Relaxed surfaces of YSCl (Pmmn)

Miller indices refer to the conventional cell with roughly a = 4.0 Å, b = 5.4 Å, c = 8.4 Å. A slab's termination, or an adsorbate's site, needn't be the most stable one. Unless it was free, the lattice is the bulk crystal's, which may come from another functional.

A (001) slab (4 Cl, 4 S and 4 Y atoms), relaxed in r2SCAN+rVV10:
12
Lattice="3.9906 0 0 0 5.3451 0 0 0 28.6059" pbc="T T F"
Cl 2.993 1.336 7.645
Y 0.998 1.336 9.406
S 0.998 4.009 9.85
S 2.993 1.336 11.291
Y 2.993 4.009 11.736
Cl 0.998 4.009 13.495
Cl 2.993 1.336 15.111
Y 0.998 1.336 16.87
S 0.998 4.009 17.315
S 2.993 1.336 18.756
Y 2.993 4.009 19.2
Cl 0.998 4.009 20.961

A (001) slab (6 Cl, 6 S and 6 Y atoms), relaxed in r2SCAN+rVV10 with the first 8 atoms held:
18
Lattice="3.9906 0 0 0 5.3451 0 0 0 36.0574" pbc="T T F"
Cl 0.998 4.009 13.504
Cl 2.993 1.336 15.101
Y 0.998 1.336 16.865
S 0.998 4.009 17.31
S 2.993 1.336 18.748
Y 2.993 4.009 19.193
Cl 0.998 4.009 20.956
Cl 2.993 1.336 22.553
Cl 2.993 1.336 7.653
Y 0.998 1.336 9.414
S 0.998 4.009 9.859
S 2.993 1.336 11.299
Y 2.993 4.009 11.745
Y 0.998 1.336 24.312
S 0.998 4.009 24.758
S 2.993 1.336 26.199
Y 2.993 4.009 26.643
Cl 0.998 4.009 28.404
